Relaxed structures: Pbam Ca2SnO4(101) on Fm-3m CdO(100)

1 cell of Ca2SnO4(101) on 6 of CdO(100), with [10-1] along [011]; the film is strained by +3.1% and +0.7% in the plane and −1.4% along its normal. The learned potential PET-MAD placed the film on the substrate, for up to three pairs of terminations. DFT then relaxed up to 6 Å on each side of the interface, with the rest of the substrate held and the rest of the film rigid, and the same atoms of each slab alone.

The interface (26 Ca, 60 Cd, 112 O and 13 Sn atoms), relaxed in r2SCAN+rVV10:
211
Lattice="6.6548 0 0 0 9.9822 0 0 0 53.76" pbc="T T F"
Cd 1.665 1.662 6.681
Cd 4.992 1.662 6.681
O 0 3.326 6.673
O 3.327 3.326 6.673
Cd 1.665 4.989 6.681
Cd 4.992 4.989 6.681
O 0 6.654 6.673
O 3.327 6.654 6.673
Cd 1.665 8.317 6.681
Cd 4.992 8.317 6.681
O 0 9.981 6.673
O 3.327 9.981 6.673
O 1.66 1.662 9.017
O 4.987 1.662 9.017
Cd 3.325 3.325 9.004
Cd 6.652 3.325 9.004
O 1.66 4.989 9.017
O 4.987 4.989 9.017
Cd 3.325 6.652 9.004
Cd 6.652 6.652 9.004
O 1.66 8.317 9.017
O 4.987 8.317 9.017
Cd 3.325 9.98 9.004
Cd 6.652 9.98 9.004
O 0 0 11.345
O 3.327 0 11.345
Cd 1.664 1.664 11.345
Cd 4.991 1.664 11.345
O 0 3.327 11.345
O 3.327 3.327 11.345
Cd 1.664 4.991 11.345
Cd 4.991 4.991 11.345
O 0 6.655 11.345
O 3.327 6.655 11.345
Cd 1.664 8.319 11.345
Cd 4.991 8.319 11.345
Cd 0 0 13.697
Cd 3.327 0 13.697
O 1.664 1.664 13.697
O 4.991 1.664 13.697
Cd 0 3.327 13.697
Cd 3.327 3.327 13.697
O 1.664 4.991 13.697
O 4.991 4.991 13.697
Cd 0 6.655 13.697
Cd 3.327 6.655 13.697
O 1.664 8.319 13.697
O 4.991 8.319 13.697
O 0 0 16.05
O 3.327 0 16.05
Cd 1.664 1.664 16.05
Cd 4.991 1.664 16.05
O 0 3.327 16.05
O 3.327 3.327 16.05
Cd 1.664 4.991 16.05
Cd 4.991 4.991 16.05
O 0 6.655 16.05
O 3.327 6.655 16.05
Cd 1.664 8.319 16.05
Cd 4.991 8.319 16.05
Cd 0 0 18.403
Cd 3.327 0 18.403
O 1.664 1.664 18.403
O 4.991 1.664 18.403
Cd 0 3.327 18.403
Cd 3.327 3.327 18.403
O 1.664 4.991 18.403
O 4.991 4.991 18.403
Cd 0 6.655 18.403
Cd 3.327 6.655 18.403
O 1.664 8.319 18.403
O 4.991 8.319 18.403
O 0 0 20.756
O 3.327 0 20.756
Cd 1.664 1.664 20.756
Cd 4.991 1.664 20.756
O 0 3.327 20.756
O 3.327 3.327 20.756
Cd 1.664 4.991 20.756
Cd 4.991 4.991 20.756
O 0 6.655 20.756
O 3.327 6.655 20.756
Cd 1.664 8.319 20.756
Cd 4.991 8.319 20.756
Cd 0 0 23.109
Cd 3.327 0 23.109
O 1.664 1.664 23.109
O 4.991 1.664 23.109
Cd 0 3.327 23.109
Cd 3.327 3.327 23.109
O 1.664 4.991 23.109
O 4.991 4.991 23.109
Cd 0 6.655 23.109
Cd 3.327 6.655 23.109
O 1.664 8.319 23.109
O 4.991 8.319 23.109
O 6.637 0.032 25.442
Cd 4.975 1.662 25.429
O 6.637 3.327 25.407
Cd 5.019 5.05 25.448
O 0.043 6.633 25.447
O 3.29 6.616 25.422
Cd 4.98 8.259 25.398
O 3.302 0.025 25.489
Cd 1.68 1.689 25.472
O 3.388 3.342 25.467
Cd 1.674 4.995 25.477
Cd 1.647 8.291 25.466
O 4.862 8.134 27.591
Cd 0.015 3.391 27.666
Cd 6.514 9.914 27.675
O 1.606 1.908 27.769
Cd 3.508 3.44 27.785
O 5.177 4.993 27.849
Cd 3.314 6.638 27.827
O 1.562 8.327 27.822
Cd 3.299 9.887 27.783
O 1.809 5.007 27.898
O 4.992 1.663 27.955
Cd 0.016 6.657 28.033
O 5.865 9.531 29.753
O 2.961 0.521 29.914
Ca 1.909 2.518 29.99
Sn 4.86 1.242 30.129
Ca 1.357 8.925 30.132
O 4.09 3.136 30.285
O 0.424 6.627 30.628
O 6.632 2.041 30.821
O 3.108 7.805 30.919
Ca 5.939 4.424 31.066
Ca 5.317 7.994 31.395
Sn 2.257 6.143 31.531
O 1.641 4.257 31.665
O 4.603 0.811 32.197
O 4.248 5.591 32.157
O 0.598 9.359 32.36
Ca 3.573 3.101 32.622
Sn 6.538 1.263 32.8
Ca 2.868 9.456 32.895
O 5.844 3.178 33.189
O 1.832 1.742 33.498
O 2.013 6.637 33.505
O 4.677 8.088 33.713
Ca 1.001 4.389 33.994
Sn 4.036 6.204 34.177
Ca 0.324 8.059 34.313
O 3.33 4.32 34.572
O 6.232 0.762 34.845
O 5.988 5.763 34.896
O 2.195 9.322 35.172
Ca 5.189 3.032 35.376
Sn 1.518 1.237 35.556
Ca 4.501 9.424 35.733
O 0.839 3.134 35.939
O 3.7 6.689 36.214
O 3.473 1.7 36.297
O 6.335 8.123 36.57
Ca 2.674 4.43 36.776
Sn 5.656 6.226 36.954
Ca 1.985 8.021 37.134
O 4.981 4.328 37.338
O 1.186 0.774 37.615
O 0.958 5.763 37.696
O 3.821 9.322 37.972
Ca 0.16 3.032 38.176
Sn 3.143 1.237 38.356
Ca 6.126 9.424 38.533
O 2.464 3.134 38.739
O 5.326 6.689 39.014
O 5.099 1.7 39.097
O 1.306 8.123 39.37
Ca 4.3 4.43 39.576
Sn 0.627 6.226 39.754
Ca 3.61 8.021 39.934
O 6.606 4.328 40.138
O 2.811 0.774 40.415
O 2.584 5.763 40.496
O 5.447 9.322 40.772
Ca 1.785 3.032 40.977
Sn 4.769 1.237 41.156
Ca 1.097 9.424 41.333
O 4.09 3.134 41.539
O 0.297 6.689 41.814
O 0.069 1.7 41.897
O 2.933 8.142 42.142
Ca 5.99 4.392 42.417
Sn 2.248 6.245 42.528
Ca 5.257 8.062 42.707
O 1.621 4.359 42.986
O 4.277 5.828 43.111
O 4.447 0.716 43.195
O 0.415 9.267 43.555
Ca 3.439 3.009 43.791
Sn 6.376 1.197 43.941
Ca 2.711 9.37 44.095
O 5.718 3.083 44.372
O 1.709 1.646 44.48
O 2.074 6.788 44.582
Sn 4.093 6.196 45.118
O 4.57 8.183 45.089
Ca 1.035 4.517 45.362
Ca 0.319 8.033 45.554
O 3.33 4.459 45.694
O 5.938 5.888 45.879
O 6.188 0.59 45.974
O 2.035 9.355 46.437
Sn 1.512 1.352 46.518
Ca 5.053 3.203 46.629
Ca 4.277 9.683 46.836
O 3.451 1.689 46.987
O 0.62 3.005 47.078

The strained slab of Pbam Ca2SnO4(101) alone (26 Ca, 52 O and 13 Sn atoms), relaxed in r2SCAN+rVV10:
91
Lattice="6.6548 0 0 0 9.9822 0 0 0 30.72" pbc="T T F"
O 5.672 9.449 6.64
O 2.842 0.767 6.753
Ca 2.008 2.755 6.887
Ca 1.238 9.232 7.104
Sn 4.783 1.116 7.205
O 4.247 3.085 7.282
O 0.094 1.891 7.744
O 0.36 6.571 7.85
O 2.962 7.984 8.019
Ca 5.971 4.412 8.162
Ca 5.259 7.941 8.365
O 1.722 4.272 8.62
Sn 2.207 6.252 8.599
O 4.215 5.659 9.132
O 4.59 0.815 9.232
O 0.575 9.37 9.343
Ca 3.576 3.089 9.613
Sn 6.574 1.274 9.779
Ca 2.854 9.442 9.922
O 5.874 3.184 10.161
O 1.846 1.757 10.511
O 2.016 6.626 10.596
O 4.675 8.093 10.726
Ca 1.031 4.389 11.007
Sn 4.045 6.208 11.188
Ca 0.308 8.064 11.302
O 3.358 4.309 11.565
O 6.24 0.773 11.828
O 5.994 5.762 11.898
O 2.202 9.321 12.174
Ca 5.196 3.031 12.379
Sn 1.525 1.236 12.558
Ca 4.507 9.423 12.735
O 0.845 3.133 12.941
O 3.707 6.688 13.216
O 3.48 1.7 13.299
O 6.341 8.122 13.573
Ca 2.681 4.429 13.778
Sn 5.662 6.225 13.957
Ca 1.992 8.02 14.136
O 4.987 4.327 14.341
O 1.192 0.773 14.617
O 0.965 5.762 14.698
O 3.828 9.321 14.974
Ca 0.167 3.031 15.179
Sn 3.15 1.236 15.358
Ca 6.133 9.423 15.535
O 2.471 3.133 15.742
O 5.333 6.688 16.016
O 5.105 1.7 16.099
O 1.312 8.122 16.373
Ca 4.306 4.429 16.578
Sn 0.633 6.225 16.757
Ca 3.617 8.02 16.936
O 6.613 4.327 17.141
O 2.818 0.773 17.417
O 2.591 5.762 17.498
O 5.453 9.321 17.774
Ca 1.792 3.031 17.979
Sn 4.776 1.236 18.158
Ca 1.104 9.423 18.335
O 4.097 3.133 18.542
O 0.304 6.688 18.816
O 0.076 1.7 18.899
O 2.939 8.141 19.145
Ca 5.996 4.391 19.419
Sn 2.254 6.244 19.531
Ca 5.263 8.061 19.71
O 1.628 4.358 19.989
O 4.283 5.827 20.114
O 4.454 0.715 20.197
O 0.422 9.266 20.557
Ca 3.446 3.008 20.793
Sn 6.383 1.196 20.943
Ca 2.718 9.369 21.097
O 5.724 3.082 21.374
O 1.715 1.645 21.482
O 2.08 6.787 21.585
Sn 4.099 6.195 22.12
O 4.576 8.182 22.091
Ca 1.041 4.516 22.365
Ca 0.326 8.032 22.556
O 3.337 4.458 22.697
O 5.944 5.887 22.881
O 6.194 0.589 22.976
O 2.042 9.354 23.439
Sn 1.519 1.351 23.52
Ca 5.059 3.203 23.631
Ca 4.284 9.682 23.838
O 3.458 1.688 23.99
O 0.627 3.004 24.08
